Relaxed structures: In0.875Ga0.125As0.125P0.875/InP on InP(001)

Each layer is strained to the substrate's lattice, and an alloy is one quasirandom cell.

A superlattice of the two layers (As3Ga3In45P45), relaxed in r2SCAN:
96
Lattice="8.3226 0 0 0 8.3226 0 0 0 35.1131" pbc="T T T"
In 4.178 0.017 0.712
In 8.306 0.013 0.722
In 0.024 4.134 0.814
In 4.142 4.132 0.774
P 6.239 0.002 2.183
P 6.224 4.157 2.233
As 2.083 0.099 2.273
P 2.106 4.049 2.326
Ga 2.1 2.094 3.718
In 6.221 2.059 3.673
In 2.099 6.218 3.698
In 6.22 6.262 3.665
P 0.092 2.084 5.023
P 4.071 1.987 5.109
P 8.312 6.236 5.101
P 4.166 6.34 5.173
In 0.017 0.017 6.518
Ga 4.14 0.006 6.502
In 0.013 4.142 6.528
In 4.148 4.155 6.511
P 6.129 0.004 7.863
P 2.191 8.313 7.894
P 2.089 4.173 7.989
P 6.233 4.164 7.957
In 2.145 2.057 9.385
In 6.177 2.064 9.369
In 2.103 6.267 9.43
In 6.216 6.262 9.413
P 4.168 2.085 10.909
As 8.316 2.067 10.857
P 4.157 6.237 10.934
P 0.002 6.252 10.885
In 4.181 0.014 12.376
In 4.145 4.146 12.403
In 0.019 4.182 12.397
In 8.302 8.295 12.397
P 6.245 4.172 13.84
As 2.086 0.094 13.945
P 2.08 4.07 13.925
P 6.236 8.316 13.861
Ga 2.076 2.133 15.341
In 6.247 2.089 15.302
In 6.235 6.238 15.321
In 2.087 6.198 15.352
P 0.095 2.095 16.692
P 4.068 2.1 16.685
P 4.169 6.234 16.799
P 8.315 6.237 16.787
In 0.022 0.026 18.204
In 4.14 0.035 18.204
In 0.012 4.142 18.222
In 4.15 4.138 18.228
P 2.081 0.009 19.7
P 6.243 0.027 19.656
P 6.244 4.14 19.679
P 2.079 4.158 19.706
In 6.243 6.25 21.124
In 2.079 2.082 21.175
In 6.244 2.078 21.167
In 2.081 6.246 21.161
P 4.164 2.081 22.636
P 8.32 2.081 22.64
P 4.171 6.244 22.618
P 8.313 6.245 22.619
In 4.165 4.166 24.098
In 8.319 4.167 24.1
In 4.164 8.32 24.098
In 8.32 8.319 24.101
P 6.241 0 25.572
P 2.082 4.163 25.569
P 6.241 4.163 25.574
P 2.082 8.321 25.567
In 2.082 2.079 27.041
In 6.241 2.08 27.043
In 2.082 6.244 27.04
In 6.241 6.243 27.043
P 0 2.076 28.514
P 4.162 2.076 28.517
P 0.001 6.245 28.508
P 4.161 6.245 28.512
In 0.001 4.165 29.974
In 4.161 4.164 29.978
In 4.165 8.319 29.994
In 8.32 8.317 29.988
P 2.079 4.163 31.445
P 6.244 4.17 31.442
P 2.078 8.316 31.459
P 6.246 8.309 31.473
In 2.074 2.084 32.914
In 6.25 2.094 32.909
In 2.079 6.233 32.928
In 6.245 6.223 32.952
P 4.165 2.093 34.363
P 8.32 2.099 34.385
P 0.015 6.212 34.428
P 4.148 6.22 34.414
